Relaxed point defects in Zn3P2 (P42/nmc)

Each is one defect in a periodic cell, named by the atoms that it adds and removes. Nearby atoms may have rearranged, and its site needn't be the most stable one. Unless it was free, the lattice is the bulk crystal's, which may come from another functional.

One P vacancy (P31Zn48, charge -3), loosely relaxed in r2SCAN:
79
Lattice="-8.0304 -8.0304 0 8.0304 -8.0304 0 0 -8.0304 11.3351" pbc="T T T"
P -2.046 -10.023 0.026
P -2.041 -6.022 0.032
P 1.984 -14.018 0.094
P 2.008 -10.031 0.074
P 2.011 -6.036 0.077
P 1.977 -2.041 0.083
Zn -0.047 -14.732 1.263
Zn -0.03 -9.842 1.337
Zn -4.023 -9.733 1.307
Zn 4.022 -9.666 1.274
Zn 4.028 -6.388 1.277
Zn -4.01 -6.313 1.322
Zn -0.025 -6.232 1.341
Zn -0.051 -1.336 1.26
Zn -1.976 -12.102 1.708
Zn -1.971 -3.946 1.692
Zn 2.027 -12.043 1.768
Zn 2.023 -4.02 1.763
P -3.979 -12.038 2.889
P 0.011 -11.952 2.888
P 4.06 -12.038 2.884
P -4.286 -8.03 2.924
P -0.01 -8.038 2.864
P 4.43 -8.03 2.941
P 0.007 -4.119 2.885
Zn -1.115 -16.066 3.05
Zn 1.356 -16.07 3.497
Zn -2.104 -8.043 4.025
Zn 2.106 -8.037 3.99
Zn -0.04 -18.129 4.172
Zn -0.027 -14.01 4.165
Zn -3.919 -13.869 4.407
Zn 3.965 -13.817 4.439
Zn -4.068 -10.252 4.443
Zn 4.105 -10.206 4.409
Zn -0.017 -10.285 4.481
Zn -0.025 -5.797 4.47
P 1.946 -14.025 5.644
P -1.949 -18.101 5.688
P 1.943 -18.099 5.65
P 6.001 -14.113 5.732
P -1.942 -14.049 5.685
P -2.025 -9.997 5.742
P 2.029 -9.972 5.674
P 2.029 -6.095 5.665
Zn -2.307 -16.075 6.839
Zn 2.346 -16.056 6.803
Zn 2.317 -12.053 6.832
Zn -5.709 -12.048 6.829
Zn -2.322 -12.095 6.889
Zn 5.711 -12.02 6.896
Zn -2.308 -8.034 7.048
Zn 2.322 -8.03 7
Zn 0.036 -18.048 7.302
Zn 0.038 -14.038 7.295
Zn 0.013 -6.008 7.348
Zn 0.012 -10.016 7.36
P 0.017 -20.052 8.505
P 0.013 -16.043 8.505
P -4.063 -12.093 8.526
P 0.016 -12.037 8.504
P 3.966 -12.026 8.526
P 0.022 -8.01 8.544
P -3.983 -16.07 8.58
P 3.944 -16.067 8.574
Zn -4.069 -18.077 9.736
Zn 4 -18.114 9.7
Zn 4.004 -14.026 9.711
Zn -4.067 -14.071 9.752
Zn -1.809 -20.024 10.001
Zn -1.81 -12.088 9.997
Zn 1.739 -20.07 10.106
Zn -1.687 -16.053 10.102
Zn 1.712 -16.067 10.115
Zn 1.735 -12.064 10.106
Zn -6.305 -16.059 10.178
Zn 6.323 -16.054 10.153
P -2.061 -22.005 11.301
P -2.067 -10.101 11.291

One P vacancy (P31Zn48, charge +1), relaxed in r2SCAN:
79
Lattice="-8.0304 -8.0304 0 8.0304 -8.0304 0 0 -8.0304 11.3351" pbc="T T T"
P 2.058 -10.057 0.036
P 5.992 -10.051 0.004
P -6.002 -10.026 0.042
P -2.069 -10.048 0.012
P -2.069 -6.01 0.022
P 2.055 -6.001 0.048
P 5.984 -6.007 0.01
P 2.033 -14.058 0.054
Zn -0.01 -9.618 1.103
Zn -0.013 -6.46 1.112
Zn -0.018 -13.998 1.162
Zn -0.013 -2.055 1.174
Zn -4.04 -9.725 1.334
Zn 4.053 -9.717 1.318
Zn 4.051 -6.325 1.337
Zn -4.033 -6.326 1.352
Zn -2.035 -11.94 1.69
Zn 2.066 -11.932 1.727
Zn -2.032 -4.095 1.686
Zn 2.064 -4.113 1.725
P 0.009 -12.118 2.795
P 0.01 -3.944 2.798
P -3.991 -12.038 2.897
P 4.042 -12.044 2.897
P 0.001 -8.04 2.856
P 4.269 -8.032 2.946
P -4.232 -8.034 2.953
Zn -1.523 -16.071 3.882
Zn 1.554 -16.07 3.865
Zn -2.084 -8.041 4.004
Zn 2.101 -8.04 3.985
Zn -0.006 -18.227 4.332
Zn -0.008 -13.907 4.318
Zn -0.013 -10.344 4.394
Zn -0.017 -5.738 4.38
Zn -3.987 -13.808 4.451
Zn 3.996 -13.807 4.451
Zn -4.035 -10.281 4.46
Zn 4.042 -10.275 4.455
P 1.96 -18.031 5.648
P 1.96 -14.102 5.637
P 1.979 -10.024 5.643
P 1.979 -6.044 5.634
P -1.965 -18.025 5.674
P -1.962 -14.104 5.667
P -1.982 -10.015 5.676
P -1.985 -6.057 5.67
Zn -2.318 -16.061 6.928
Zn 2.334 -16.066 6.89
Zn -5.796 -12.054 6.895
Zn -2.251 -12.059 6.889
Zn 2.238 -12.049 6.893
Zn 5.782 -12.042 6.888
Zn -2.233 -8.033 7
Zn 2.22 -8.031 6.958
Zn 0.019 -18.043 7.342
Zn 0.032 -14.063 7.324
Zn -0.001 -10.013 7.347
Zn 0.001 -6.032 7.332
P 0.016 -20.072 8.479
P -4.035 -16.062 8.535
P 0.017 -16.05 8.538
P 4.004 -16.066 8.545
P -4.024 -12.073 8.471
P 0.02 -12.038 8.477
P 4.007 -12.033 8.472
P 0.007 -8.019 8.527
Zn 3.987 -18.104 9.646
Zn -4.036 -18.079 9.663
Zn -4.035 -14.051 9.676
Zn 3.969 -14.03 9.656
Zn -1.759 -20.074 10.033
Zn -1.776 -16.056 10.033
Zn -1.748 -12.054 10.037
Zn 1.747 -20.101 10.081
Zn -6.296 -16.055 10.129
Zn 1.785 -16.061 10.075
Zn 6.306 -16.057 10.122
Zn 1.741 -12.025 10.087

One P vacancy (P31Zn48, charge -1), relaxed in r2SCAN:
79
Lattice="-8.0304 -8.0304 0 8.0304 -8.0304 0 0 -8.0304 11.3351" pbc="T T T"
P -2.063 -10.029 0.023
P -2.058 -6.027 0.026
P 2.004 -14.044 0.081
P -6.025 -10.059 0.071
P 2.015 -10.033 0.107
P 2.021 -6.031 0.109
Zn -0.089 -14.817 0.927
Zn -0.086 -1.263 0.925
Zn -0.047 -9.692 1.233
Zn -0.04 -6.381 1.228
Zn -4.025 -9.721 1.347
Zn 4.028 -9.681 1.315
Zn 4.036 -6.383 1.32
Zn -4.018 -6.332 1.355
Zn -1.996 -12.104 1.66
Zn -1.99 -3.957 1.656
Zn 2.022 -12.089 1.76
Zn 2.036 -3.982 1.75
P -0.011 -12.15 2.837
P -0.001 -3.916 2.826
P -3.972 -12.046 2.877
P 4.057 -12.04 2.87
P 0.026 -8.033 2.901
Zn -1.017 -16.069 3.05
P -4.228 -8.031 2.981
P 4.464 -8.035 2.962
Zn 1.545 -16.064 3.959
Zn -2.067 -8.04 4.044
Zn 2.156 -8.029 3.981
Zn -0.023 -18.228 4.411
Zn -3.92 -13.867 4.4
Zn -0.032 -13.921 4.407
Zn -0.022 -10.413 4.414
Zn 4.107 -10.223 4.403
Zn -0.025 -5.659 4.4
Zn 4.003 -13.779 4.454
Zn -4.028 -10.303 4.459
P 2.007 -10.001 5.621
P 2.005 -6.053 5.614
P -1.974 -18.079 5.738
P 1.991 -18.058 5.685
P -1.978 -14.053 5.741
P 1.99 -14.057 5.682
P -1.985 -10.027 5.72
P -1.985 -6.041 5.712
Zn -2.333 -16.065 6.871
Zn 2.3 -16.055 6.918
Zn -5.747 -12.074 6.866
Zn -2.342 -12.071 6.927
Zn 2.283 -12.014 6.871
Zn 5.7 -12.03 6.928
Zn 2.257 -8.023 6.942
Zn -2.271 -8.03 6.99
Zn 0.009 -14.044 7.343
Zn 0.003 -10.018 7.347
Zn 0.008 -6.033 7.336
Zn 0.011 -18.064 7.352
P 0.045 -20.078 8.509
P -4.029 -16.057 8.543
P 0.036 -16.054 8.524
P -4.074 -12.053 8.536
P 0.038 -12.036 8.506
P 3.961 -12.041 8.534
P 0.024 -8.025 8.547
P 3.99 -16.059 8.557
Zn -4.098 -18.063 9.71
Zn 3.942 -18.081 9.705
Zn -4.097 -14.055 9.723
Zn 3.941 -14.038 9.713
Zn -1.798 -20.017 9.987
Zn 6.207 -16.052 10.031
Zn -1.8 -12.095 9.991
Zn 1.716 -20.064 10.149
Zn -6.203 -16.064 10.072
Zn -1.729 -16.061 10.07
Zn 1.721 -16.063 10.146
Zn 1.716 -12.068 10.135
P 5.933 -13.975 11.27
P -2.101 -10.104 11.263

One Zn vacancy (P32Zn47, charge -2), relaxed in r2SCAN:
79
Lattice="-8.0304 -8.0304 0 8.0304 -8.0304 0 0 -8.0304 11.3351" pbc="T T T"
P 2.028 -10.068 -0.001
P -2.029 -2.072 0.01
P 2.045 -2.083 0.031
Zn 0.003 -1.471 1.096
Zn -3.946 -6.416 1.173
Zn 3.953 -6.426 1.165
Zn 0.007 -6.254 1.231
Zn -3.952 -9.874 1.327
Zn 3.993 -9.879 1.318
Zn 0.004 -9.827 1.264
Zn -1.973 -12.435 1.743
Zn -2.011 -4.102 1.72
Zn 1.981 -4.075 1.708
Zn 1.941 -12.446 1.751
P 0.021 -16.027 2.845
P -4.009 -12.081 2.842
P 3.978 -12.081 2.841
P -0.018 -11.953 2.822
P -3.977 -8.052 2.845
P 4.022 -8.057 2.839
P 0.014 -7.991 2.79
P -0.014 -3.984 2.873
Zn -1.991 -16.098 3.969
Zn 2.033 -16.127 3.966
Zn -1.962 -8.024 3.988
Zn 2 -8.037 3.975
Zn -0.008 -13.856 4.212
Zn -0.014 -18.115 4.268
Zn -0.016 -10.262 4.398
Zn -0.007 -5.714 4.414
Zn -4.026 -13.798 4.457
Zn 4.016 -13.802 4.451
Zn -4.012 -10.393 4.464
Zn 4 -10.388 4.462
P -1.965 -14.057 5.636
P 1.952 -14.046 5.622
P -2.017 -18.02 5.683
P 1.997 -18.025 5.671
P 6.038 -14.062 5.703
P -2.005 -9.942 5.681
P 1.987 -9.938 5.671
P 1.982 -6.031 5.698
Zn 2.271 -12.031 6.843
Zn 2.286 -16.028 6.943
Zn -5.711 -12.026 6.905
Zn -2.26 -12.037 6.86
Zn 5.722 -12.022 6.91
Zn -2.311 -16.03 6.965
Zn -2.313 -7.998 7.028
Zn 2.3 -7.997 7.019
Zn -0.003 -18.111 7.262
Zn 0.008 -14.146 7.28
Zn -0.001 -10.087 7.308
Zn 0.002 -6.106 7.352
P 0.009 -20.126 8.442
P 0.007 -12.117 8.429
P -0.005 -16.133 8.483
P -3.954 -11.873 8.472
P 3.957 -11.875 8.467
P -0.006 -8.112 8.531
P -3.999 -15.874 8.576
P 3.963 -15.874 8.562
Zn -4.03 -17.911 9.683
Zn 4.014 -17.905 9.674
Zn -4.129 -13.839 9.718
Zn 4.129 -13.842 9.704
Zn -1.758 -12.058 10
Zn 1.773 -12.065 10
Zn -1.695 -20.065 10.075
Zn 1.699 -20.068 10.09
Zn -1.729 -16.083 10.098
Zn 1.719 -16.09 10.104
Zn -6.429 -16.064 10.262
Zn 6.435 -16.053 10.267
P -2.014 -18.094 11.318
P -5.943 -14.038 11.301
P -1.971 -14.031 11.312
P 1.977 -14.039 11.314
P 5.941 -14.03 11.291

One interstitial Zn atom (P32Zn49, charge +2), relaxed in r2SCAN:
81
Lattice="-8.0304 -8.0304 0 8.0304 -8.0304 0 0 -8.0304 11.3351" pbc="T T T"
P -5.991 -10.056 0.007
P -5.99 -6.015 0.007
P 2.043 -5.977 0.005
Zn 0.003 -9.742 1.171
Zn 0.008 -6.307 1.196
Zn -0.062 -14.185 1.268
Zn 4.027 -9.755 1.265
Zn 4.033 -6.3 1.278
Zn -0.07 -1.882 1.257
Zn -3.915 -9.914 1.351
Zn -5.954 -8.034 1.373
Zn -3.917 -6.135 1.353
Zn -2.065 -12.071 1.686
Zn 1.98 -11.975 1.689
Zn 1.987 -4.074 1.682
Zn -2.068 -3.966 1.69
P 0.049 -16.067 2.757
P -0.043 -12.059 2.801
P -4.002 -8.027 2.849
P 0.01 -8.035 2.781
P 4.063 -8.034 2.85
P -0.038 -3.999 2.799
P -4.057 -12.037 2.867
P 3.97 -12.047 2.869
Zn 2.017 -8.031 3.947
Zn -1.969 -16.071 4.027
Zn -1.941 -8.037 4.026
Zn 2.012 -16.072 4.134
Zn -0.008 -18.386 4.426
Zn -0.009 -13.75 4.413
Zn -0.021 -10.31 4.378
Zn -0.025 -5.761 4.365
Zn -4.022 -13.787 4.457
Zn 3.996 -13.708 4.516
Zn -4.044 -10.392 4.529
Zn 4.009 -10.305 4.469
P 1.967 -10.001 5.643
P 1.965 -6.055 5.633
P -1.995 -18.021 5.67
P 1.965 -18.026 5.689
P -1.996 -14.108 5.661
P 1.967 -14.102 5.679
P -2.005 -10.003 5.659
P -2.003 -6.068 5.659
Zn -5.748 -12.072 6.861
Zn -2.268 -12.055 6.884
Zn 5.761 -12.05 6.885
Zn 2.273 -12.028 6.855
Zn 2.289 -8.025 6.924
Zn -2.258 -16.061 7
Zn 2.24 -16.062 7.031
Zn -2.305 -8.038 6.979
Zn -0.002 -14.087 7.34
Zn 0.005 -10.003 7.312
Zn 0.007 -6.063 7.298
Zn -0.004 -18.049 7.355
P -0.002 -20.1 8.422
P -0.003 -12.036 8.42
P -0.017 -16.066 8.548
P -4.029 -12.055 8.469
P 3.996 -12.037 8.465
P -0.04 -8.03 8.51
P -4.039 -16.059 8.556
P 4 -16.052 8.573
Zn -3.99 -18.09 9.677
Zn 4.027 -18.092 9.652
Zn -3.977 -14.031 9.685
Zn 4.037 -14.018 9.67
Zn 1.772 -20.029 9.946
Zn -6.218 -16.067 9.918
Zn 1.77 -12.112 9.946
Zn -1.727 -20.086 10.012
Zn -1.723 -12.035 10.014
Zn -1.753 -16.057 10.134
Zn 1.745 -16.059 10.126
Zn 6.3 -16.055 10.139
P -2.035 -22.04 11.321
P -2.014 -18.116 11.308
P 2.038 -18.124 11.331
P -2.008 -14 11.319
P -2.041 -10.075 11.309

P in place of one Zn atom (P33Zn47, charge +3), loosely relaxed in r2SCAN:
80
Lattice="-8.0304 -8.0304 0 8.0304 -8.0304 0 0 -8.0304 11.3351" pbc="T T T"
P -1.809 -14.18 0.047
P -2.119 -6.092 0.009
P 2.154 -6.085 0.033
P 1.841 -14.187 0.057
Zn -0.012 -9.512 0.971
Zn 0.002 -1.701 1.138
Zn -4.039 -9.715 1.22
Zn 4.04 -9.714 1.224
Zn 0.011 -6.167 1.197
P 0.017 -14.232 1.276
Zn -4.133 -6.253 1.341
Zn 4.187 -6.249 1.36
Zn -2.082 -3.921 1.685
Zn 2.052 -3.933 1.679
Zn -2.083 -11.7 1.856
Zn 2.049 -11.641 1.888
P 0.016 -15.952 2.642
P -0.013 -12.475 2.574
P -0.015 -4.003 2.728
P 0.011 -8.036 2.761
P 4.014 -12.154 2.907
P -4.045 -12.146 2.907
P -4.044 -8.082 2.852
P 4.067 -8.08 2.856
Zn 2.041 -7.768 3.882
Zn -2.018 -7.742 3.854
Zn -1.943 -15.921 3.976
Zn 1.969 -15.928 3.982
Zn -3.999 -10.266 4.371
Zn 4.048 -10.275 4.378
Zn -0.013 -5.632 4.417
Zn 0.01 -18.491 4.454
Zn 0.01 -9.762 4.503
Zn -4.003 -13.716 4.613
Zn 3.976 -13.731 4.61
Zn -0.014 -13.643 4.598
P -1.962 -17.987 5.608
P 1.991 -17.992 5.595
P -1.998 -10.041 5.631
P 2.025 -10.032 5.617
P -1.975 -6.062 5.674
P 1.948 -6.05 5.675
P -1.988 -14.104 5.761
P 1.963 -14.096 5.76
Zn -5.808 -12.011 6.867
Zn -2.257 -12.009 6.934
Zn 2.265 -12.007 6.927
Zn 5.823 -12.01 6.866
Zn -2.255 -8.08 6.935
Zn 2.241 -8.071 6.935
Zn -2.27 -16.109 7.028
Zn 2.269 -16.107 7.013
Zn 0.017 -18.205 7.3
Zn -0.001 -10.251 7.292
Zn -0.005 -14.287 7.44
Zn -0.004 -6.256 7.353
P 0.008 -20.254 8.4
P 0.013 -12.238 8.474
P 4.099 -11.957 8.458
P -4.086 -11.95 8.459
P -0.005 -8.273 8.471
P 0.007 -16.284 8.589
P -4.076 -16.028 8.564
P 4.062 -16.022 8.572
Zn -3.692 -13.958 9.442
Zn 3.695 -13.957 9.462
Zn -4.031 -18.047 9.709
Zn 4.032 -18.044 9.717
Zn -1.67 -20.207 10.048
Zn 6.301 -16.137 10.046
Zn 1.675 -20.214 10.063
Zn -6.319 -16.136 10.056
Zn -1.765 -16.128 10.124
Zn 1.771 -16.11 10.143
Zn -1.693 -12.127 10.071
Zn 1.707 -12.132 10.078
P -2.029 -18.22 11.329
P 2.016 -18.221 11.333
P -2.028 -10.156 11.312
P 2.025 -10.155 11.307

P in place of one Zn atom (P33Zn47, charge +1), loosely relaxed in r2SCAN:
80
Lattice="-8.0304 -8.0304 0 8.0304 -8.0304 0 0 -8.0304 11.3351" pbc="T T T"
P 2.06 -5.998 -0.001
P -2.007 -10.138 0.07
P 2.006 -10.138 0.101
Zn 0.029 -14.501 1.015
Zn 0.018 -1.916 1.008
Zn -0.009 -9.497 1.062
Zn -4.001 -6.373 1.204
Zn 4.045 -6.362 1.222
Zn 0.017 -6.215 1.226
Zn -3.985 -9.888 1.36
Zn 3.998 -9.89 1.378
Zn -2.098 -4.103 1.691
Zn 2.042 -4.071 1.714
Zn -1.99 -12.172 1.789
Zn 1.944 -12.163 1.801
P 0.071 -16.247 2.521
P -3.954 -8.021 2.839
P 0.041 -7.987 2.817
P -0.034 -3.995 2.76
P -4.019 -12.072 2.927
P 3.971 -12.084 2.928
P 4.056 -8.012 2.851
P -0.027 -12.107 3.083
Zn -1.885 -16.451 3.667
Zn 2.002 -16.444 3.72
Zn 2.039 -8.056 3.99
Zn -1.954 -8.017 3.999
Zn -0.031 -5.759 4.344
Zn 0.006 -18.39 4.393
Zn 3.87 -13.968 4.388
Zn -3.937 -13.931 4.417
Zn -0.001 -10.175 4.42
P -0.086 -13.843 4.466
Zn -3.966 -10.467 4.618
Zn 3.992 -10.481 4.614
P -1.974 -17.909 5.642
P 1.983 -17.941 5.648
P 5.986 -14.018 5.645
P 1.984 -5.997 5.645
P 1.792 -13.869 5.702
P 1.995 -9.878 5.713
P -1.986 -9.847 5.728
P -1.894 -13.806 5.776
Zn -5.762 -12.023 6.845
Zn 5.794 -12 6.84
Zn 2.129 -15.951 6.937
Zn -2.195 -15.937 6.934
Zn -2.235 -11.852 7.016
Zn 2.221 -11.932 6.955
Zn -2.317 -7.905 7.038
Zn 2.291 -7.925 7.019
Zn -0.001 -18.131 7.296
Zn 0.01 -10.079 7.326
Zn -0.011 -6.15 7.312
Zn -0.03 -14.173 7.549
P 0.011 -20.164 8.399
P 4.074 -11.881 8.419
P -3.933 -15.895 8.524
P 3.888 -15.887 8.527
P 0.027 -12.096 8.502
P -4.073 -11.84 8.468
P -0.013 -16.21 8.604
P -0.02 -8.115 8.554
Zn -3.986 -17.947 9.645
Zn -4.024 -13.858 9.614
Zn 4.029 -13.862 9.618
Zn 3.964 -17.911 9.7
Zn -1.723 -20.05 9.989
Zn 1.722 -20.034 10.014
Zn -1.781 -12.05 10.002
Zn 1.793 -12.062 10.034
Zn -6.312 -16.067 10.15
Zn -1.81 -16.112 10.14
Zn 1.762 -16.093 10.169
Zn 6.287 -16.083 10.165
P -2.02 -22.022 11.301
P -5.889 -18.134 11.269
P 5.909 -18.149 11.291
P -5.965 -13.991 11.293
P -2.013 -14.028 11.31
